Relaxed structures: Fm-3m CaSe(100) on Pm-3m BaZrO3(100)

1 cell of CaSe(100) on 1 of BaZrO3(100), with [01-1] along [010]; the film is strained by +0.2% and +0.2% in the plane and +0.2% along its normal. The learned potential PET-MAD placed the film on the substrate, for up to three pairs of terminations. DFT then relaxed up to 6 Å on each side of the interface, with the rest of the substrate held and the rest of the film rigid, and the same atoms of each slab alone.

The strained slab of Fm-3m CaSe(100) alone (7 Ca and 7 Se atoms), relaxed in r2SCAN+rVV10:
14
Lattice="4.1947 0 0 0 4.1947 0 0 0 32" pbc="T T F"
Se 2.093 2.111 7.094
Ca 4.193 0.013 7.207
Se 4.191 0.015 10.099
Ca 2.094 2.112 10.058
Ca 4.192 0.015 13.036
Se 2.095 2.113 13.036
Se 4.192 0.015 16.001
Ca 2.095 2.113 16.001
Ca 4.192 0.015 18.966
Se 2.095 2.113 18.966
Se 4.19 0.015 21.901
Ca 2.095 2.112 21.943
Ca 4.192 0.014 24.794
Se 2.095 2.112 24.906

The interface (5 Ba, 7 Ca, 15 O, 7 Se and 5 Zr atoms), relaxed in r2SCAN+rVV10:
39
Lattice="4.1947 0 0 0 4.1947 0 0 0 53.76" pbc="T T F"
O 0.002 2.095 7.252
Zr 2.095 2.093 7.28
O 2.101 4.192 7.253
Ba 4.193 4.192 9.187
O 2.1 2.096 9.262
O 0.001 2.095 11.373
Zr 2.095 2.096 11.382
O 2.1 4.194 11.375
Ba 0 0 13.458
O 2.097 2.097 13.458
O 2.097 0 15.555
O 0 2.097 15.555
Zr 2.097 2.097 15.555
Ba 0 0 17.652
O 2.097 2.097 17.652
O 2.097 0 19.75
O 0 2.097 19.75
Zr 2.097 2.097 19.75
Ba 4.194 0 21.811
O 2.097 2.098 21.844
O 2.098 0 23.916
O 0 2.098 23.916
Zr 2.098 2.098 23.973
Ba 0.002 0 25.792
O 2.095 2.098 26.073
Ca 2.094 2.098 28.582
Se 4.191 0.001 28.839
Ca 4.19 0.001 31.736
Se 2.093 2.098 31.662
Se 4.19 0.001 34.65
Ca 2.092 2.099 34.65
Ca 4.19 0.001 37.615
Se 2.092 2.099 37.615
Se 4.19 0.001 40.581
Ca 2.092 2.099 40.581
Se 2.091 2.098 43.516
Ca 4.19 0.001 43.558
Ca 2.093 2.098 46.409
Se 4.19 0 46.52
